Relaxed structures: Hf2Fe7

Shear strain was applied to Hf2Fe7 between [100] and [010]. The strain is the decrease of the right angle between them, in hundredths of a radian. Only the atoms relaxed in the strained cells.

Hf2Fe7 (C2/m), +1.12% shear strain between [100] and [010], spin-polarized, relaxed in r2SCAN (VASP):
{"group": "P-1", "cell": {"a": 4.803, "b": 4.809, "c": 6.313, "alpha": 82.55, "beta": 74.65, "gamma": 60.68}, "sites": [["Fe", "1a", 0, 0, 0], ["Fe", "1c", 0, 0.5, 0], ["Fe", "1e", 0.5, 0.5, 0], ["Fe", "2i", 0.0429, 0.6714, 0.3466], ["Fe", "2i", 0.2863, 0.6682, 0.6534], ["Hf", "2i", 0.4097, 0.0013, 0.2586]]}

Hf2Fe7 (C2/m), +1.12% shear strain between [100] and [010], spin-polarized, relaxed in PBEsol (GPAW):
{"group": "P-1", "cell": {"a": 4.726, "b": 4.747, "c": 6.191, "alpha": 75.09, "beta": 82.72, "gamma": 60.5}, "sites": [["Fe", "1a", 0, 0, 0], ["Fe", "1d", 0.5, 0, 0], ["Fe", "1e", 0.5, 0.5, 0], ["Fe", "2i", 0.3311, 0.9542, 0.6552], ["Fe", "2i", 0.3354, 0.7145, 0.3451], ["Hf", "2i", 0.0017, 0.409, 0.2628]]}

Hf2Fe7 (C2/m), +2.25% shear strain between [100] and [010], spin-polarized, relaxed in r2SCAN (VASP):
{"group": "P-1", "cell": {"a": 4.786, "b": 4.804, "c": 6.313, "alpha": 74.65, "beta": 82.66, "gamma": 61.17}, "sites": [["Fe", "1a", 0, 0, 0], ["Fe", "1d", 0.5, 0, 0], ["Fe", "1e", 0.5, 0.5, 0], ["Fe", "2i", 0.3276, 0.958, 0.6533], ["Fe", "2i", 0.3329, 0.7136, 0.3465], ["Hf", "2i", 0.0023, 0.4091, 0.2586]]}

Hf2Fe7 (C2/m), +2.25% shear strain between [100] and [010], spin-polarized, relaxed in PBEsol (GPAW):
{"group": "P-1", "cell": {"a": 4.703, "b": 4.748, "c": 6.191, "alpha": 75.09, "beta": 82.83, "gamma": 60.98}, "sites": [["Fe", "1a", 0, 0, 0], ["Fe", "1d", 0.5, 0, 0], ["Fe", "1e", 0.5, 0.5, 0], ["Fe", "2i", 0.3291, 0.9563, 0.6554], ["Fe", "2i", 0.3375, 0.7145, 0.3453], ["Hf", "2i", 0.0033, 0.4082, 0.2629]]}

Hf2Fe7 (C2/m), +3.38% shear strain between [100] and [010], spin-polarized, relaxed in r2SCAN (VASP):
{"group": "P-1", "cell": {"a": 4.762, "b": 4.804, "c": 6.313, "alpha": 74.65, "beta": 82.77, "gamma": 61.67}, "sites": [["Fe", "1a", 0, 0, 0], ["Fe", "1d", 0.5, 0, 0], ["Fe", "1e", 0.5, 0.5, 0], ["Fe", "2i", 0.3263, 0.9591, 0.6532], ["Fe", "2i", 0.3341, 0.7135, 0.3465], ["Hf", "2i", 0.0034, 0.4085, 0.2587]]}

Hf2Fe7 (C2/m), +3.38% shear strain between [100] and [010], spin-polarized, relaxed in PBEsol (GPAW):
{"group": "P-1", "cell": {"a": 4.68, "b": 4.748, "c": 6.191, "alpha": 75.09, "beta": 82.94, "gamma": 61.47}, "sites": [["Fe", "1a", 0, 0, 0], ["Fe", "1d", 0.5, 0, 0], ["Fe", "1e", 0.5, 0.5, 0], ["Fe", "2i", 0.327, 0.9584, 0.6556], ["Fe", "2i", 0.3396, 0.7144, 0.3455], ["Hf", "2i", 0.0049, 0.4072, 0.263]]}
